Relaxed surfaces of Ir2B3 (P63/mmc)

Miller indices refer to the conventional cell with roughly a = 3.1 Å, c = 12.2 Å. A slab's termination, or an adsorbate's site, needn't be the most stable one. Unless it was free, the lattice is the bulk crystal's, which may come from another functional.

A (10-10) slab with BIr2 beyond the crystal's formula (28 B and 20 Ir atoms), relaxed in r2SCAN:
48
Lattice="3.1108 0 0 0 12.1153 0 0 0 25.9943" pbc="T T F"
B 1.555 0.46 7.449
B 1.555 5.598 7.449
Ir 1.555 7.722 7.355
Ir 1.555 10.451 7.355
B 0 6.471 7.941
B 0 11.702 7.941
B 0 9.087 8
Ir 0 1.649 8.186
Ir 0 4.409 8.186
B 0 0.475 9.905
B 0 3.029 9.887
B 0 5.583 9.905
Ir 0 7.725 9.852
Ir 0 10.448 9.852
B 1.555 6.513 10.737
B 1.555 9.087 10.701
B 1.555 11.66 10.737
Ir 1.555 1.694 10.8
Ir 1.555 4.363 10.8
Ir 1.555 7.735 12.501
Ir 1.555 10.438 12.501
B 1.555 0.481 12.573
B 1.555 3.029 12.596
B 1.555 5.576 12.573
B 0 6.539 13.421
B 0 9.087 13.398
B 0 11.634 13.421
Ir 0 1.677 13.493
Ir 0 4.381 13.493
Ir 0 7.752 15.194
Ir 0 10.421 15.194
B 0 0.455 15.257
B 0 3.029 15.293
B 0 5.603 15.257
Ir 1.555 1.667 16.142
Ir 1.555 4.39 16.142
B 1.555 6.532 16.089
B 1.555 9.087 16.108
B 1.555 11.641 16.089
Ir 1.555 7.707 17.808
Ir 1.555 10.466 17.808
B 1.555 3.029 17.994
B 1.555 0.414 18.054
B 1.555 5.644 18.054
B 0 6.518 18.545
B 0 11.655 18.545
Ir 0 1.664 18.64
Ir 0 4.394 18.64

A (10-10) slab with B2Ir4 beyond the crystal's formula (56 B and 40 Ir atoms), relaxed in r2SCAN:
96
Lattice="6.2217 0 0 0 12.1153 0 0 0 25.9943" pbc="T T F"
Ir 1.536 7.709 7.407
Ir 1.536 10.464 7.407
B 1.551 0.46 7.452
B 4.623 0.466 7.519
B 1.551 5.598 7.452
B 4.623 5.592 7.519
Ir 4.633 7.699 7.46
Ir 4.633 10.474 7.46
B 4.62 3.029 7.567
B 3.08 9.087 8.049
B 6.201 9.087 8.04
B 3.063 6.449 8.091
B 6.217 6.454 8.053
B 3.063 11.724 8.091
B 6.217 11.719 8.053
Ir 3.064 1.691 8.218
Ir 6.216 1.684 8.199
Ir 3.064 4.367 8.218
Ir 6.216 4.374 8.199
B 3.088 0.469 9.93
B 6.218 0.459 9.944
B 0.03 3.029 9.938
B 3.088 5.589 9.93
B 6.218 5.599 9.944
Ir 3.091 7.743 9.913
Ir 6.215 7.736 9.91
Ir 3.091 10.43 9.913
Ir 6.215 10.437 9.91
Ir 1.546 1.668 10.805
Ir 4.657 1.671 10.781
Ir 1.546 4.39 10.805
Ir 4.657 4.387 10.781
B 1.555 6.522 10.791
B 4.645 6.517 10.769
B 1.543 9.087 10.782
B 4.658 9.087 10.755
B 1.555 11.651 10.791
B 4.645 11.656 10.769
B 4.66 0.474 12.543
B 1.568 3.029 12.547
B 4.643 3.029 12.523
B 4.66 5.584 12.543
Ir 4.668 7.739 12.544
Ir 4.668 10.434 12.544
B 1.556 0.461 12.561
B 1.556 5.596 12.561
Ir 1.558 7.745 12.562
Ir 1.558 10.428 12.562
Ir 6.219 1.687 13.432
Ir 6.219 4.37 13.432
B 6.221 6.519 13.433
B 6.209 9.087 13.448
B 6.221 11.654 13.433
Ir 3.109 1.681 13.45
Ir 3.109 4.377 13.45
B 3.117 6.531 13.451
B 3.134 9.087 13.472
B 3.117 11.642 13.451
B 0.001 0.464 15.204
B 3.132 0.46 15.226
B 0.012 3.029 15.212
B 3.12 3.029 15.239
B 0.001 5.594 15.204
B 3.132 5.598 15.226
Ir 0.009 7.725 15.19
Ir 3.12 7.728 15.213
Ir 0.009 10.448 15.19
Ir 3.12 10.445 15.213
Ir 1.562 1.678 16.084
Ir 4.686 1.685 16.082
Ir 1.562 4.38 16.084
Ir 4.686 4.372 16.082
B 1.56 6.516 16.05
B 4.689 6.526 16.064
B 1.525 9.087 16.056
B 4.689 11.647 16.064
B 1.56 11.657 16.05
Ir 1.561 7.741 17.795
Ir 4.713 7.749 17.776
Ir 1.561 10.432 17.795
Ir 4.713 10.424 17.776
B 1.56 0.396 17.942
B 4.714 0.391 17.903
B 4.697 3.029 17.946
B 1.56 5.661 17.942
B 4.714 5.666 17.903
B 1.576 3.029 17.955
B 3.157 9.087 18.428
Ir 3.144 1.641 18.534
Ir 3.144 4.417 18.534
B 0.005 6.518 18.542
B 3.154 6.524 18.476
B 3.154 11.649 18.476
B 0.005 11.655 18.542
Ir 0.019 1.651 18.587
Ir 0.019 4.406 18.587

A (10-10) slab with BIr2 beyond the crystal's formula (46 B and 32 Ir atoms), relaxed in r2SCAN:
78
Lattice="6.2217 0 0 0 12.1153 0 0 0 23.3002" pbc="T T F"
Ir 1.555 7.712 7.329
Ir 1.555 10.461 7.329
B 1.555 0.46 7.367
B 4.666 0.461 7.441
B 4.666 3.029 7.446
B 1.555 5.598 7.367
B 4.666 5.596 7.441
Ir 4.666 7.701 7.371
Ir 4.666 10.472 7.371
B 0.021 6.465 8
B 3.09 6.465 8
B 0.003 9.087 7.976
B 3.108 9.087 7.976
B 0.021 11.708 8
B 3.09 11.708 8
Ir 0.016 1.674 8.133
Ir 3.095 1.674 8.133
Ir 0.016 4.384 8.133
Ir 3.095 4.384 8.133
B 0.003 0.474 9.89
B 3.108 0.474 9.89
B 0.015 3.029 9.911
B 3.096 3.029 9.911
B 0.003 5.584 9.89
B 3.108 5.584 9.89
Ir 0.004 7.729 9.852
Ir 3.107 7.729 9.852
Ir 0.004 10.444 9.852
Ir 3.107 10.444 9.852
B 1.555 6.522 10.749
B 4.666 6.513 10.733
B 1.555 9.087 10.721
B 4.666 9.087 10.701
B 1.555 11.651 10.749
B 4.666 11.66 10.733
Ir 1.555 1.688 10.799
Ir 4.666 1.695 10.786
Ir 1.555 4.37 10.799
Ir 4.666 4.362 10.786
Ir 4.666 7.746 12.502
Ir 1.555 7.753 12.515
Ir 1.555 10.42 12.515
Ir 4.666 10.427 12.502
B 1.555 0.455 12.567
B 4.666 0.464 12.551
B 1.555 3.029 12.6
B 4.666 3.029 12.58
B 1.555 5.603 12.567
B 4.666 5.593 12.551
Ir 3.114 1.671 13.449
Ir 6.218 1.671 13.449
Ir 3.114 4.387 13.449
Ir 6.218 4.387 13.449
B 3.114 6.531 13.41
B 6.219 6.531 13.41
B 3.126 9.087 13.389
B 6.207 9.087 13.389
B 3.114 11.642 13.41
B 6.219 11.642 13.41
Ir 3.127 7.731 15.167
Ir 6.205 7.731 15.167
Ir 3.127 10.442 15.167
Ir 6.205 10.442 15.167
B 3.132 0.407 15.3
B 6.201 0.407 15.3
B 3.113 3.029 15.324
B 6.219 3.029 15.324
B 3.132 5.651 15.3
B 6.201 5.651 15.3
Ir 1.555 1.644 15.929
Ir 1.555 4.414 15.929
B 1.555 6.519 15.86
B 4.666 6.517 15.933
B 1.555 9.087 15.854
B 1.555 11.654 15.86
B 4.666 11.656 15.933
Ir 4.666 1.654 15.971
Ir 4.666 4.403 15.971

A (10-10) slab with Ir4 beyond the crystal's formula (54 B and 40 Ir atoms), relaxed in r2SCAN:
94
Lattice="6.2217 0 0 0 12.1153 0 0 0 25.9943" pbc="T T F"
B 1.579 0.487 7.545
B 4.648 0.489 7.543
B 1.579 5.571 7.545
B 4.648 5.568 7.543
Ir 1.568 7.709 7.465
Ir 4.658 7.707 7.458
Ir 1.568 10.464 7.465
Ir 4.658 10.466 7.458
B 0.001 6.438 7.99
B 0.001 11.735 7.99
B 3.114 6.43 8.059
B 0.001 9.087 8.052
B 3.115 9.087 8.073
B 3.114 11.743 8.059
Ir 0.003 1.676 8.248
Ir 0.003 4.382 8.248
Ir 3.113 1.7 8.259
Ir 3.113 4.358 8.259
B 3.113 0.494 9.944
B 0.004 3.029 9.935
B 3.113 5.564 9.944
Ir 0.001 7.727 9.906
Ir 3.113 7.733 9.911
Ir 0.001 10.446 9.906
Ir 3.113 10.44 9.911
B 0.002 0.475 9.963
B 0.002 5.582 9.963
B 4.672 9.087 10.739
Ir 1.553 1.677 10.829
Ir 4.673 1.681 10.825
Ir 1.553 4.381 10.829
Ir 4.673 4.377 10.825
B 1.567 6.506 10.775
B 4.658 6.499 10.768
B 1.553 9.087 10.754
B 1.567 11.667 10.775
B 4.658 11.674 10.768
Ir 1.555 7.743 12.532
Ir 4.669 7.74 12.519
Ir 1.555 10.43 12.532
Ir 4.669 10.433 12.519
B 1.559 0.464 12.567
B 4.662 0.468 12.566
B 1.57 3.029 12.564
B 4.65 3.029 12.566
B 1.559 5.593 12.567
B 4.662 5.59 12.566
B 3.116 6.526 13.429
B 6.218 6.522 13.427
B 3.127 9.087 13.428
B 6.207 9.087 13.43
B 3.116 11.647 13.429
B 6.218 11.651 13.427
Ir 0 1.686 13.463
Ir 3.108 1.683 13.476
Ir 0 4.372 13.463
Ir 3.108 4.375 13.476
B 3.119 0.441 15.227
B 6.211 0.448 15.22
B 0.003 3.029 15.24
B 3.119 5.617 15.227
B 6.211 5.609 15.22
Ir 0.003 7.735 15.165
Ir 3.104 7.738 15.169
Ir 0.003 10.438 15.165
Ir 3.104 10.435 15.169
B 3.105 3.029 15.255
B 1.554 6.533 16.032
B 1.554 11.64 16.032
Ir 1.555 1.67 16.089
Ir 4.664 1.676 16.083
Ir 1.555 4.388 16.089
Ir 4.664 4.382 16.083
B 4.664 6.551 16.05
B 1.551 9.087 16.059
B 4.664 11.622 16.05
Ir 1.552 7.734 17.747
Ir 4.665 7.758 17.736
Ir 1.552 10.439 17.747
Ir 4.665 10.415 17.736
B 4.663 0.372 17.935
B 1.555 3.029 17.942
B 4.662 3.029 17.921
B 4.663 5.686 17.935
B 1.554 0.381 18.004
B 1.554 5.677 18.004
B 6.198 6.545 18.449
B 6.198 11.628 18.449
Ir 3.119 1.65 18.536
Ir 6.209 1.651 18.53
Ir 3.119 4.408 18.536
Ir 6.209 4.407 18.53
B 3.129 6.547 18.451
B 3.129 11.626 18.451

A (10-10) slab with Ir4 beyond the crystal's formula (54 B and 40 Ir atoms), relaxed in r2SCAN:
94
Lattice="6.2217 0 0 0 12.1153 0 0 0 25.9943" pbc="T T F"
B 3.099 6.322 7.187
B 3.099 11.851 7.187
B 1.515 0.456 7.482
B 4.684 0.458 7.489
B 1.515 5.601 7.482
B 4.684 5.6 7.489
Ir 1.645 7.729 7.475
Ir 4.549 7.728 7.492
Ir 1.645 10.444 7.475
Ir 4.549 10.445 7.492
B 6.211 6.544 7.951
B 6.211 11.629 7.951
Ir 3.098 1.607 8.184
Ir 6.214 1.63 8.197
Ir 6.214 4.428 8.197
Ir 3.098 4.451 8.184
B 3.091 9.087 8.278
B 3.106 0.477 9.924
B 6.217 0.49 9.923
B 3.104 3.029 9.891
B 6.219 3.029 9.894
B 3.106 5.581 9.924
B 6.217 5.567 9.923
Ir 6.22 7.708 9.871
Ir 6.22 10.465 9.871
Ir 3.105 7.722 9.995
Ir 3.105 10.451 9.995
B 4.678 6.479 10.746
B 1.507 9.087 10.708
B 4.709 9.087 10.704
B 4.678 11.694 10.746
Ir 1.555 1.706 10.818
Ir 4.658 1.709 10.81
Ir 4.658 4.348 10.81
Ir 1.555 4.352 10.818
B 1.536 6.481 10.751
B 1.536 11.692 10.751
Ir 1.548 7.739 12.498
Ir 4.676 7.734 12.493
Ir 1.548 10.434 12.498
Ir 4.676 10.439 12.493
B 1.555 0.468 12.574
B 4.666 0.483 12.575
B 1.558 3.029 12.603
B 4.66 3.029 12.606
B 1.555 5.59 12.574
B 4.666 5.574 12.575
B 0.001 6.525 13.42
B 3.112 6.541 13.419
B 3.117 9.087 13.389
B 6.219 9.087 13.391
B 0.001 11.648 13.42
B 3.112 11.632 13.419
Ir 0.007 1.681 13.496
Ir 3.101 1.677 13.501
Ir 0.007 4.377 13.496
Ir 3.101 4.381 13.501
B 0.02 0.423 15.243
B 3.099 0.421 15.248
B 0.02 5.635 15.243
B 3.099 5.636 15.248
Ir 0.001 7.764 15.176
Ir 3.119 7.767 15.184
Ir 0.001 10.409 15.176
Ir 3.119 10.406 15.184
B 0.049 3.029 15.286
B 3.068 3.029 15.29
Ir 4.672 1.664 15.999
Ir 4.672 4.394 15.999
Ir 1.557 1.65 16.123
Ir 1.557 4.407 16.123
B 1.56 6.548 16.071
B 4.671 6.535 16.07
B 1.558 9.087 16.101
B 4.673 9.087 16.103
B 1.56 11.625 16.071
B 4.671 11.638 16.07
B 4.686 3.029 17.716
Ir 1.563 7.687 17.797
Ir 4.679 7.665 17.81
Ir 1.563 10.486 17.797
Ir 4.679 10.508 17.81
B 1.566 0.486 18.043
B 1.566 5.571 18.043
Ir 3.228 1.67 18.503
Ir 6.132 1.672 18.519
Ir 3.228 4.387 18.503
Ir 6.132 4.386 18.519
B 0.04 6.514 18.512
B 3.093 6.515 18.505
B 0.04 11.659 18.512
B 3.093 11.658 18.505
B 4.678 0.264 18.808
B 4.678 5.793 18.808

A (10-10) slab (48 B and 32 Ir atoms), relaxed in r2SCAN:
80
Lattice="6.2217 0 0 0 12.1153 0 0 0 26.8923" pbc="T T F"
B 3.837 9.087 7.816
B 5.496 9.087 7.816
B 1.555 6.195 8.832
B 1.555 11.978 8.832
Ir 0.182 7.749 9.093
Ir 2.928 7.749 9.093
Ir 0.182 10.424 9.093
Ir 2.928 10.424 9.093
B 3.138 0.475 9.207
B 6.195 0.475 9.207
B 3.138 5.582 9.207
B 6.195 5.582 9.207
B 4.666 6.587 9.598
B 4.666 11.586 9.598
B 4.666 9.087 9.77
Ir 1.555 1.618 9.954
Ir 4.666 1.59 9.971
Ir 1.555 4.44 9.954
Ir 4.666 4.468 9.971
B 1.555 9.087 10.082
Ir 4.666 7.729 11.582
Ir 4.666 10.444 11.582
B 1.555 0.452 11.693
B 4.666 0.464 11.713
B 1.555 3.029 11.682
B 4.666 3.029 11.655
B 1.555 5.605 11.693
B 4.666 5.593 11.713
Ir 1.555 7.738 11.769
Ir 1.555 10.435 11.769
B 3.137 6.508 12.534
B 6.196 6.508 12.534
B 3.154 9.087 12.536
B 6.179 9.087 12.536
B 3.137 11.665 12.534
B 6.196 11.665 12.534
Ir 3.112 1.697 12.577
Ir 6.22 1.697 12.577
Ir 3.112 4.361 12.577
Ir 6.22 4.361 12.577
Ir 3.112 7.755 14.315
Ir 6.22 7.755 14.315
Ir 3.112 10.418 14.315
Ir 6.22 10.418 14.315
B 3.137 0.45 14.359
B 6.196 0.45 14.359
B 3.154 3.029 14.356
B 6.179 3.029 14.356
B 3.137 5.607 14.359
B 6.196 5.607 14.359
Ir 1.555 1.68 15.123
Ir 1.555 4.377 15.123
B 1.555 6.51 15.199
B 4.666 6.522 15.179
B 1.555 9.087 15.21
B 4.666 9.087 15.237
B 1.555 11.663 15.199
B 4.666 11.651 15.179
Ir 4.666 1.671 15.311
Ir 4.666 4.386 15.311
B 1.555 3.029 16.811
Ir 4.666 7.647 16.921
Ir 1.555 7.675 16.939
Ir 1.555 10.498 16.939
Ir 4.666 10.526 16.921
B 4.666 3.029 17.122
B 4.666 0.529 17.295
B 4.666 5.529 17.295
B 3.138 6.533 17.685
B 6.195 6.533 17.685
B 3.138 11.64 17.685
B 6.195 11.64 17.685
Ir 0.182 1.692 17.799
Ir 2.928 1.692 17.799
Ir 0.182 4.366 17.799
Ir 2.928 4.366 17.799
B 1.555 0.138 18.061
B 1.555 5.92 18.061
B 3.837 3.029 19.076
B 5.496 3.029 19.076

A (10-10) slab with O added as an adsorbate (36 B, 24 Ir and 1 O atoms), relaxed in r2SCAN with the first 30 atoms held:
61
Lattice="6.2217 0 0 0 12.1153 0 0 0 20.6062" pbc="T T F"
Ir 1.555 7.701 6.034
Ir 4.666 7.701 6.034
Ir 1.555 10.472 6.034
Ir 4.666 10.472 6.034
B 1.555 0.432 6.083
B 4.666 0.432 6.083
B 1.555 5.625 6.083
B 4.666 5.625 6.083
B 1.555 3.029 6.218
B 4.666 3.029 6.218
B 0 6.475 6.725
B 3.111 6.475 6.725
B 0 9.087 6.685
B 3.111 9.087 6.685
B 0 11.698 6.725
B 3.111 11.698 6.725
Ir 0 1.704 6.855
Ir 3.111 1.704 6.855
Ir 0 4.353 6.855
Ir 3.111 4.353 6.855
B 0 0.462 8.642
B 3.111 0.462 8.642
B 0 5.595 8.642
B 3.111 5.595 8.642
Ir 0 7.738 8.568
Ir 3.111 7.738 8.568
Ir 0 10.435 8.568
Ir 3.111 10.435 8.568
B 0 3.029 8.711
B 3.111 3.029 8.711
B 1.554 9.087 9.424
B 4.668 9.087 9.425
Ir 1.554 1.677 9.533
Ir 4.668 1.677 9.533
Ir 1.554 4.381 9.533
Ir 4.668 4.381 9.533
B 1.556 6.536 9.47
B 4.665 6.536 9.47
B 1.556 11.637 9.47
B 4.665 11.637 9.47
Ir 1.518 7.742 11.259
Ir 4.707 7.74 11.258
Ir 1.518 10.431 11.259
Ir 4.707 10.433 11.258
B 1.551 0.412 11.379
B 4.675 0.413 11.379
B 1.568 3.029 11.423
B 4.657 3.029 11.423
B 1.551 5.646 11.379
B 4.675 5.645 11.379
B 3.113 9.087 11.838
Ir 3.113 1.635 12.041
Ir 0.002 1.661 12.043
Ir 0.002 4.397 12.043
Ir 3.113 4.422 12.041
B 0.001 6.468 12.014
B 3.113 6.532 11.961
B 3.113 11.641 11.961
B 0.001 11.705 12.014
B 0.013 9.087 12.505
O 6.215 9.087 13.752

A (10-10) slab with O added as an adsorbate (36 B, 24 Ir and 1 O atoms), relaxed in r2SCAN with the first 30 atoms held:
61
Lattice="6.2217 0 0 0 12.1153 0 0 0 20.6062" pbc="T T F"
Ir 1.555 7.701 6.034
Ir 4.666 7.701 6.034
Ir 1.555 10.472 6.034
Ir 4.666 10.472 6.034
B 1.555 0.432 6.083
B 4.666 0.432 6.083
B 1.555 5.625 6.083
B 4.666 5.625 6.083
B 1.555 3.029 6.218
B 4.666 3.029 6.218
B 0 6.475 6.725
B 3.111 6.475 6.725
B 0 9.087 6.685
B 3.111 9.087 6.685
B 0 11.698 6.725
B 3.111 11.698 6.725
Ir 0 1.704 6.855
Ir 3.111 1.704 6.855
Ir 0 4.353 6.855
Ir 3.111 4.353 6.855
B 0 0.462 8.642
B 3.111 0.462 8.642
B 0 5.595 8.642
B 3.111 5.595 8.642
Ir 0 7.738 8.568
Ir 3.111 7.738 8.568
Ir 0 10.435 8.568
Ir 3.111 10.435 8.568
B 0 3.029 8.711
B 3.111 3.029 8.711
B 1.549 6.528 9.405
B 4.673 6.528 9.405
Ir 1.554 1.643 9.508
Ir 4.668 1.643 9.508
Ir 1.551 4.366 9.512
Ir 4.671 4.366 9.512
B 1.552 11.549 9.629
B 4.67 11.549 9.628
B 1.58 9.621 9.678
B 4.642 9.622 9.678
Ir 1.643 7.876 11.072
Ir 4.579 7.875 11.072
B 1.553 5.733 11.236
B 4.669 5.732 11.236
B 1.556 0.475 11.396
B 4.666 0.475 11.396
B 1.54 3.31 11.496
B 4.682 3.311 11.496
B 3.111 9.473 11.715
Ir 1.336 10.503 11.69
Ir 4.886 10.503 11.69
Ir 0 1.938 11.923
B 3.111 6.596 11.933
Ir 3.111 1.739 11.951
B 0 8.767 11.979
B 3.111 11.718 12.006
Ir 3.111 4.55 12.058
Ir 0 4.671 12.227
B 0 12.072 12.214
B 0 6.974 12.315
O 0 6.311 13.459

A (10-10) slab (36 B and 24 Ir atoms), relaxed in r2SCAN with the first 30 atoms held:
60
Lattice="6.2217 0 0 0 12.1153 0 0 0 20.6062" pbc="T T F"
Ir 1.555 7.701 6.034
Ir 4.666 7.701 6.034
Ir 1.555 10.472 6.034
Ir 4.666 10.472 6.034
B 1.555 0.432 6.083
B 4.666 0.432 6.083
B 1.555 5.625 6.083
B 4.666 5.625 6.083
B 1.555 3.029 6.218
B 4.666 3.029 6.218
B 0 6.475 6.725
B 3.111 6.475 6.725
B 0 9.087 6.685
B 3.111 9.087 6.685
B 0 11.698 6.725
B 3.111 11.698 6.725
Ir 0 1.704 6.855
Ir 3.111 1.704 6.855
Ir 0 4.353 6.855
Ir 3.111 4.353 6.855
B 0 0.462 8.642
B 3.111 0.462 8.642
B 0 5.595 8.642
B 3.111 5.595 8.642
Ir 0 7.738 8.568
Ir 3.111 7.738 8.568
Ir 0 10.435 8.568
Ir 3.111 10.435 8.568
B 0 3.029 8.711
B 3.111 3.029 8.711
B 1.561 6.518 9.371
B 4.661 6.518 9.371
Ir 1.553 1.631 9.545
Ir 4.669 1.631 9.545
Ir 1.56 4.363 9.519
Ir 4.662 4.363 9.519
B 1.549 11.547 9.632
B 4.673 11.547 9.632
B 1.582 9.634 9.686
B 4.64 9.634 9.686
Ir 1.661 7.86 11.044
Ir 4.561 7.86 11.044
B 1.561 5.76 11.267
B 4.661 5.76 11.267
B 1.545 0.434 11.431
B 4.677 0.434 11.431
B 1.571 3.151 11.451
B 4.651 3.152 11.451
Ir 1.32 10.458 11.708
Ir 4.902 10.458 11.708
B 3.111 9.549 11.756
B 3.111 6.572 11.9
B 0 6.753 11.871
Ir 3.111 1.685 12.012
Ir 0 1.871 11.996
Ir 3.111 4.507 11.996
Ir 0 4.625 11.99
B 0 8.667 11.973
B 3.111 11.648 12.038
B 0 12.009 12.27

A (10-10) slab with OH added as an adsorbate (36 B, 1 H, 24 Ir and 1 O atoms), relaxed in r2SCAN with the first 30 atoms held:
62
Lattice="6.2217 0 0 0 12.1153 0 0 0 20.6062" pbc="T T F"
Ir 1.555 7.701 6.034
Ir 4.666 7.701 6.034
Ir 1.555 10.472 6.034
Ir 4.666 10.472 6.034
B 1.555 0.432 6.083
B 4.666 0.432 6.083
B 1.555 5.625 6.083
B 4.666 5.625 6.083
B 1.555 3.029 6.218
B 4.666 3.029 6.218
B 0 6.475 6.725
B 3.111 6.475 6.725
B 0 9.087 6.685
B 3.111 9.087 6.685
B 0 11.698 6.725
B 3.111 11.698 6.725
Ir 0 1.704 6.855
Ir 3.111 1.704 6.855
Ir 0 4.353 6.855
Ir 3.111 4.353 6.855
B 0 0.462 8.642
B 3.111 0.462 8.642
B 0 5.595 8.642
B 3.111 5.595 8.642
Ir 0 7.738 8.568
Ir 3.111 7.738 8.568
Ir 0 10.435 8.568
Ir 3.111 10.435 8.568
B 0 3.029 8.711
B 3.111 3.029 8.711
B 1.552 9.087 9.411
B 4.669 9.087 9.404
Ir 1.555 1.68 9.532
Ir 4.667 1.681 9.532
Ir 1.555 4.377 9.532
Ir 4.667 4.376 9.532
B 1.553 6.525 9.466
B 4.669 6.521 9.46
B 1.553 11.648 9.466
B 4.669 11.652 9.46
Ir 4.688 7.755 11.243
Ir 4.688 10.418 11.243
Ir 1.532 7.755 11.256
Ir 1.532 10.418 11.256
B 1.551 0.409 11.367
B 4.669 0.408 11.368
B 1.561 3.029 11.422
B 4.659 3.029 11.42
B 1.551 5.649 11.367
B 4.669 5.649 11.368
B 3.116 9.087 11.868
Ir 3.111 1.633 12.049
Ir 6.221 1.648 12.049
Ir 3.111 4.425 12.049
Ir 6.221 4.409 12.049
B 3.112 6.527 11.973
B 6.22 6.486 12.008
B 3.112 11.646 11.973
B 6.22 11.687 12.008
B 6.209 9.087 12.369
O 6.142 9.087 13.732
H 0.772 9.087 14.177

A (10-10) slab (36 B and 24 Ir atoms), relaxed in r2SCAN with the first 30 atoms held:
60
Lattice="6.2217 0 0 0 12.1153 0 0 0 20.6062" pbc="T T F"
Ir 1.555 7.701 6.034
Ir 4.666 7.701 6.034
Ir 1.555 10.472 6.034
Ir 4.666 10.472 6.034
B 1.555 0.432 6.083
B 4.666 0.432 6.083
B 1.555 5.625 6.083
B 4.666 5.625 6.083
B 1.555 3.029 6.218
B 4.666 3.029 6.218
B 0 6.475 6.725
B 3.111 6.475 6.725
B 0 9.087 6.685
B 3.111 9.087 6.685
B 0 11.698 6.725
B 3.111 11.698 6.725
Ir 0 1.704 6.855
Ir 3.111 1.704 6.855
Ir 0 4.353 6.855
Ir 3.111 4.353 6.855
B 0 0.462 8.642
B 3.111 0.462 8.642
B 0 5.595 8.642
B 3.111 5.595 8.642
Ir 0 7.738 8.568
Ir 3.111 7.738 8.568
Ir 0 10.435 8.568
Ir 3.111 10.435 8.568
B 0 3.029 8.711
B 3.111 3.029 8.711
B 1.555 9.087 9.395
B 4.666 9.087 9.394
Ir 1.555 1.68 9.538
Ir 4.666 1.681 9.538
Ir 1.555 4.377 9.538
Ir 4.666 4.377 9.538
B 1.556 6.52 9.463
B 4.666 6.518 9.461
B 1.556 11.653 9.463
B 4.666 11.655 9.461
Ir 1.555 7.763 11.248
Ir 4.666 7.762 11.246
Ir 1.555 10.41 11.248
Ir 4.666 10.411 11.246
B 1.555 0.415 11.381
B 4.665 0.417 11.381
B 1.555 3.029 11.419
B 4.665 3.029 11.423
B 1.555 5.642 11.381
B 4.665 5.641 11.381
B 3.111 9.087 11.883
B 6.22 9.087 11.884
B -0.001 6.491 12.021
B 3.11 6.492 12.022
B -0.001 11.682 12.021
B 3.11 11.681 12.022
Ir 0 1.642 12.07
Ir 3.109 1.642 12.072
Ir 0 4.416 12.07
Ir 3.109 4.416 12.072

A (10-10) slab with OH added as an adsorbate (36 B, 1 H, 24 Ir and 1 O atoms), relaxed in r2SCAN with the first 30 atoms held:
62
Lattice="6.2217 0 0 0 12.1153 0 0 0 20.6062" pbc="T T F"
Ir 1.555 7.701 6.034
Ir 4.666 7.701 6.034
Ir 1.555 10.472 6.034
Ir 4.666 10.472 6.034
B 1.555 0.432 6.083
B 4.666 0.432 6.083
B 1.555 5.625 6.083
B 4.666 5.625 6.083
B 1.555 3.029 6.218
B 4.666 3.029 6.218
B 0 6.475 6.725
B 3.111 6.475 6.725
B 0 9.087 6.685
B 3.111 9.087 6.685
B 0 11.698 6.725
B 3.111 11.698 6.725
Ir 0 1.704 6.855
Ir 3.111 1.704 6.855
Ir 0 4.353 6.855
Ir 3.111 4.353 6.855
B 0 0.462 8.642
B 3.111 0.462 8.642
B 0 5.595 8.642
B 3.111 5.595 8.642
Ir 0 7.738 8.568
Ir 3.111 7.738 8.568
Ir 0 10.435 8.568
Ir 3.111 10.435 8.568
B 0 3.029 8.711
B 3.111 3.029 8.711
B 1.559 6.517 9.356
B 4.658 6.535 9.376
Ir 1.56 1.636 9.462
Ir 4.677 1.632 9.524
Ir 1.55 4.372 9.459
Ir 4.662 4.378 9.484
B 1.553 11.54 9.613
B 4.673 11.553 9.625
B 1.583 9.616 9.673
B 4.637 9.645 9.704
Ir 1.662 7.859 11.024
Ir 4.552 7.882 11.069
B 1.538 5.755 11.197
B 1.582 0.409 11.313
B 4.641 5.757 11.331
B 4.671 3.084 11.355
B 4.708 0.545 11.52
B 3.113 9.569 11.742
Ir 1.308 10.447 11.692
Ir 4.886 10.531 11.706
Ir 3.042 1.74 11.926
Ir 0.189 1.923 11.89
Ir 3.032 4.452 11.88
Ir 0.015 4.607 11.922
B 3.081 6.527 11.861
B 0.001 6.747 11.851
B 0.007 8.676 11.964
B 3.105 11.699 12.007
B 0.063 12.071 12.214
B 1.606 3.109 13.146
O 1.542 3.163 14.496
H 2.271 3.632 14.913

A (10-10) slab (36 B and 24 Ir atoms), relaxed in r2SCAN with the first 30 atoms held:
60
Lattice="6.2217 0 0 0 12.1153 0 0 0 20.6062" pbc="T T F"
Ir 1.555 7.701 6.034
Ir 4.666 7.701 6.034
Ir 1.555 10.472 6.034
Ir 4.666 10.472 6.034
B 1.555 0.432 6.083
B 4.666 0.432 6.083
B 1.555 5.625 6.083
B 4.666 5.625 6.083
B 1.555 3.029 6.218
B 4.666 3.029 6.218
B 0 6.475 6.725
B 3.111 6.475 6.725
B 0 9.087 6.685
B 3.111 9.087 6.685
B 0 11.698 6.725
B 3.111 11.698 6.725
Ir 0 1.704 6.855
Ir 3.111 1.704 6.855
Ir 0 4.353 6.855
Ir 3.111 4.353 6.855
B 0 0.462 8.642
B 3.111 0.462 8.642
B 0 5.595 8.642
B 3.111 5.595 8.642
Ir 0 7.738 8.568
Ir 3.111 7.738 8.568
Ir 0 10.435 8.568
Ir 3.111 10.435 8.568
B 0 3.029 8.711
B 3.111 3.029 8.711
B 1.56 6.522 9.359
B 4.662 6.528 9.373
Ir 1.553 1.631 9.482
Ir 4.67 1.628 9.549
Ir 1.56 4.375 9.465
Ir 4.665 4.373 9.519
B 1.549 11.537 9.619
B 4.673 11.551 9.627
B 1.581 9.614 9.676
B 4.641 9.65 9.702
Ir 1.673 7.854 11.044
Ir 4.556 7.883 11.052
B 1.565 5.747 11.157
B 1.549 0.417 11.312
B 4.674 5.778 11.328
B 4.656 3.108 11.376
B 4.662 0.479 11.506
Ir 1.308 10.459 11.703
Ir 4.892 10.495 11.724
B 3.109 9.567 11.779
B 3.111 6.549 11.88
B 6.221 6.76 11.863
Ir 3.017 1.722 11.979
Ir 0.119 1.906 11.954
Ir 3.051 4.472 11.956
Ir 0.064 4.621 11.973
B 0.006 8.668 11.969
B 3.1 11.671 12.037
B 0.023 12.044 12.241
B 1.574 3.18 12.71
